Relaxed structures: GaP0.375Sb0.625/In0.4375Al0.5625P on GaAs(001)

Each layer is strained to the substrate's lattice, and an alloy is one quasirandom cell.

A superlattice of the two layers (Al14Ga24In10P35Sb13), relaxed in r2SCAN:
96
Lattice="7.9917 0 0 0 7.9917 0 0 0 34.976" pbc="T T T"
Ga 3.881 0.011 0.819
Ga 0.121 4.012 0.808
Ga 3.88 3.984 0.817
Ga 0.121 7.974 0.813
P 2.008 0.016 2.27
P 2.008 3.979 2.267
Sb 5.989 3.996 2.319
Sb 5.988 7.991 2.321
Ga 2.069 5.993 3.601
Ga 2.002 1.998 3.689
Ga 5.994 1.998 3.941
Ga 5.855 5.993 3.905
P 0.045 1.998 5.167
P 3.945 1.998 5.157
P 3.896 5.993 5.163
Sb 0.042 5.994 5.276
Ga 3.946 0.001 6.502
Ga 3.946 3.994 6.502
Ga 0.014 0.196 6.681
Ga 0.014 3.8 6.68
Sb 2.037 0.068 8.247
Sb 5.929 0.059 8.231
Sb 2.037 3.928 8.246
Sb 5.929 3.937 8.23
Ga 1.983 5.993 9.756
Ga 6.019 5.993 9.814
Ga 2.137 1.999 9.951
Ga 5.815 1.998 9.99
P 3.937 1.999 11.429
Sb 3.962 5.993 11.397
Sb 0.022 2 11.46
Sb 0.052 5.992 11.461
Ga 3.881 0.153 12.888
Ga 3.881 3.843 12.892
Ga 0.169 0.005 13.112
Ga 0.168 3.992 13.118
P 2.108 0.049 14.467
Sb 5.939 0.066 14.467
P 2.109 3.946 14.473
Sb 5.937 3.93 14.476
Ga 2.201 5.997 15.758
Ga 2.062 1.994 15.932
Ga 5.734 5.998 15.97
Ga 5.98 1.994 16.189
Sb 0.016 5.996 17.168
P 0.075 1.994 17.312
P 3.922 6.002 17.446
P 3.956 1.989 17.48
Al 3.979 4.002 18.81
Al 3.978 7.986 18.848
In 0.021 0.07 18.938
In 0.019 3.925 18.929
P 5.874 0.017 20.336
P 5.856 3.979 20.299
P 2.141 4.073 20.291
P 2.125 7.917 20.33
Al 5.947 5.976 21.641
Al 5.924 2.016 21.681
Al 2.055 5.977 21.687
In 2.079 2.016 21.766
P 7.984 5.895 22.927
P 7.87 2.097 23.052
P 4.015 5.992 23.074
P 4.141 1.997 23.236
Al 7.955 4.033 24.433
In 7.953 7.955 24.447
Al 4.035 4.036 24.467
Al 4.039 7.95 24.471
P 2.006 4.001 25.719
P 2.109 0 25.815
P 5.989 4.113 25.837
P 5.885 7.881 25.934
In 2.07 2.025 27.333
In 5.948 2.024 27.32
In 2.067 5.971 27.334
Al 5.953 5.973 27.323
P 7.887 5.989 28.649
P 0.004 2.002 28.776
P 4.134 5.972 28.871
P 4.021 2.013 28.992
In 7.939 7.947 30.239
Al 4.051 4.028 30.285
In 7.937 4.039 30.25
Al 4.052 7.955 30.256
P 2.09 4.124 31.601
P 2.095 7.861 31.585
P 5.904 4.001 31.803
P 5.9 7.985 31.787
In 2.013 1.993 32.966
Al 2.036 5.996 33.035
Al 5.968 1.994 33.131
Al 5.963 5.996 33.142
P 0.056 5.996 34.397
P 4.023 1.996 34.49
P 7.957 1.995 34.471
P 3.946 5.995 34.463
